Relaxed structures from a DFT study of the gas-phase ligand exchange SiH(CH3)3 + AlH3 → SiH2(CH3)2 + AlH2(CH3)

They can include metastable forms and fragments. Learned potentials proposed many of the starting structures.

The reactants' complex (1 Al, 3 C, 13 H and 1 Si atoms, singlet), relaxed in ωB97X-D3(BJ):
18
pbc="F F F"
C -1.154 -0.557 1.217
H -2.185 -0.835 0.941
H -1.203 0.179 2.033
H -0.643 -1.456 1.591
Si -0.295 0.149 -0.272
H 1.091 0.654 0.129
C -0.039 -1.088 -1.636
H 0.497 -1.974 -1.266
H -1.013 -1.413 -2.036
H 0.54 -0.652 -2.465
C -1.118 1.71 -0.873
H -2.141 1.488 -1.219
H -0.565 2.157 -1.713
H -1.187 2.458 -0.068
Al 2.27 -0.146 1.328
H 1.668 0.483 2.662
H 1.926 -1.668 0.998
H 3.551 0.511 0.651
